Relaxed structures: F-43m CdS(110) on Fd-3m ZnAl2O4(110)

2 cells of CdS(110) on 1 of ZnAl2O4(110), with [001] along [1-10]; the film is strained by −2.8% and −2.8% in the plane and +3.1% along its normal. The learned potential PET-MAD placed the film on the substrate, for up to three pairs of terminations. DFT then relaxed up to 6 Å on each side of the interface, with the rest of the substrate held and the rest of the film rigid, and the same atoms of each slab alone.

The interface (28 Al, 22 Cd, 56 O, 22 S and 14 Zn atoms), relaxed in r2SCAN+rVV10:
142
Lattice="5.7 0 0 0 8.0611 0 0 0 56" pbc="T T F"
O 2.866 4.608 6.781
O 2.851 1.198 7.264
Al 2.853 3.015 7.312
Zn 2.852 5.989 8.089
O 1.526 2.832 8.538
O 4.173 2.827 8.545
O 1.37 7.19 8.535
O 4.332 7.191 8.538
Al 1.566 0.882 8.606
Al 4.135 0.881 8.611
Zn 5.697 3.913 8.67
O 0.002 0.923 9.596
Al 0.001 7.003 9.739
O 2.848 1.16 9.887
Al 2.848 3.041 10.005
O 2.85 4.896 10.043
O 0 5.151 10.044
Zn 0 1.968 11.309
Al 1.438 5.068 11.318
Al 4.261 5.068 11.317
O 1.243 6.94 11.322
O 4.456 6.94 11.323
O 1.558 3.135 11.35
O 4.139 3.135 11.351
Zn 2.85 7.971 11.389
O 2.85 4.924 12.587
O 0 5.153 12.587
Al 2.85 3.023 12.749
Al 0 7.053 12.749
O 0 0.893 12.911
O 2.85 1.122 12.911
Al 1.425 1.008 14.174
Al 4.275 1.008 14.174
O 1.587 2.908 14.174
O 4.113 2.908 14.174
Zn 0 4.03 14.174
Zn 2.85 6.046 14.174
O 1.263 7.168 14.174
O 4.437 7.168 14.174
O 0 0.893 15.437
O 2.85 1.122 15.437
Al 2.85 3.023 15.599
Al 0 7.053 15.599
O 2.85 4.924 15.761
O 0 5.153 15.761
Zn 2.85 0 17.024
Zn 0 2.015 17.024
O 1.587 3.137 17.024
O 4.113 3.137 17.024
Al 1.425 5.038 17.024
Al 4.275 5.038 17.024
O 1.263 6.939 17.024
O 4.437 6.939 17.024
O 2.85 4.924 18.287
O 0 5.153 18.287
Al 2.85 3.023 18.449
Al 0 7.053 18.449
O 0 0.893 18.611
O 2.85 1.122 18.611
Al 1.425 1.008 19.874
Al 4.275 1.008 19.874
O 1.587 2.908 19.874
O 4.113 2.908 19.874
Zn 0 4.03 19.874
Zn 2.85 6.046 19.874
O 1.263 7.168 19.874
O 4.437 7.168 19.874
O 0 0.893 21.137
O 2.85 1.122 21.137
Al 2.85 3.023 21.299
Al 0 7.053 21.299
O 2.85 4.924 21.461
O 0 5.153 21.461
O 1.566 3.127 22.684
O 4.128 3.123 22.674
Al 1.423 5.043 22.727
Al 4.28 5.049 22.729
O 1.256 6.93 22.733
O 4.457 6.941 22.748
Zn 2.85 8.006 22.688
Zn 5.699 1.975 22.758
Al 2.843 2.984 24.025
O 2.854 4.897 23.976
O 0.003 5.147 24.037
O 2.813 1.1 24.259
Al 0.043 7.032 24.256
O 0.027 0.895 24.415
O 4.183 2.816 25.357
Al 4.205 0.97 25.484
O 1.57 2.948 25.459
Al 1.492 0.961 25.6
Zn 2.848 6.003 25.61
O 1.362 7.188 25.565
O 4.376 7.22 25.565
Zn 5.62 4.087 25.661
Al 2.904 3.201 26.642
O 2.928 1.341 26.869
O 3.786 4.719 26.913
Cd 5.057 6.567 27.64
S 0.121 0.966 27.715
S 1.069 4.661 27.895
Cd 5.116 3.15 28.79
Cd 2.234 0.707 29.067
S 3.643 6.862 29.802
S 3.245 2.746 30.239
Cd 2.101 5.006 30.245
S 0.828 0.75 31.838
S 0.446 4.843 32.081
Cd 4.822 7.027 32.059
Cd 4.937 2.604 32.176
Cd 1.905 0.794 34.141
S 3.411 2.81 34.14
Cd 1.905 4.825 34.141
S 3.411 6.841 34.14
S 0.561 0.795 36.276
Cd 4.755 2.809 36.277
S 0.561 4.826 36.276
Cd 4.755 6.84 36.277
Cd 1.905 0.794 38.414
S 3.411 2.81 38.413
Cd 1.905 4.825 38.414
S 3.411 6.841 38.413
S 0.561 0.795 40.549
Cd 4.755 2.809 40.55
S 0.561 4.826 40.549
Cd 4.755 6.84 40.55
Cd 1.905 0.794 42.686
S 3.411 2.81 42.685
Cd 1.905 4.825 42.686
S 3.411 6.841 42.685
Cd 4.804 2.819 44.765
Cd 4.804 6.849 44.765
S 0.608 0.805 44.856
S 0.608 4.836 44.856
S 3.413 2.83 46.872
S 3.413 6.861 46.872
Cd 1.912 0.815 47.071
Cd 1.912 4.845 47.071
Cd 5.191 2.833 48.579
Cd 5.191 6.864 48.579
S 0.7 0.817 49.257
S 0.7 4.848 49.257

The strained slab of F-43m CdS(110) alone (22 Cd and 22 S atoms), relaxed in r2SCAN+rVV10:
44
Lattice="5.7 0 0 0 8.0611 0 0 0 35.84" pbc="T T F"
S 0.689 0.8 7.076
S 0.688 4.831 7.076
Cd 5.178 2.816 7.754
Cd 5.178 6.847 7.754
Cd 1.899 0.798 9.263
Cd 1.899 4.828 9.262
S 3.4 2.814 9.46
S 3.401 6.844 9.461
S 0.596 0.788 11.479
S 0.597 4.819 11.479
Cd 4.792 2.802 11.567
Cd 4.792 6.832 11.567
Cd 1.893 0.777 13.648
S 3.399 2.793 13.647
Cd 1.893 4.808 13.648
S 3.399 6.824 13.647
S 0.549 0.778 15.783
Cd 4.743 2.792 15.784
S 0.549 4.809 15.783
Cd 4.743 6.823 15.784
Cd 1.893 0.777 17.92
S 3.399 2.793 17.919
Cd 1.893 4.808 17.92
S 3.399 6.824 17.919
S 0.549 0.778 20.056
Cd 4.743 2.792 20.057
S 0.549 4.809 20.056
Cd 4.743 6.823 20.057
Cd 1.893 0.777 22.193
S 3.399 2.793 22.192
Cd 1.893 4.808 22.193
S 3.399 6.824 22.192
Cd 4.792 2.802 24.272
Cd 4.792 6.832 24.272
S 0.596 0.788 24.363
S 0.596 4.819 24.363
S 3.401 2.813 26.379
S 3.401 6.844 26.379
Cd 1.9 0.798 26.577
Cd 1.9 4.828 26.577
Cd 5.179 2.816 28.085
Cd 5.179 6.847 28.085
S 0.688 0.8 28.764
S 0.688 4.831 28.764
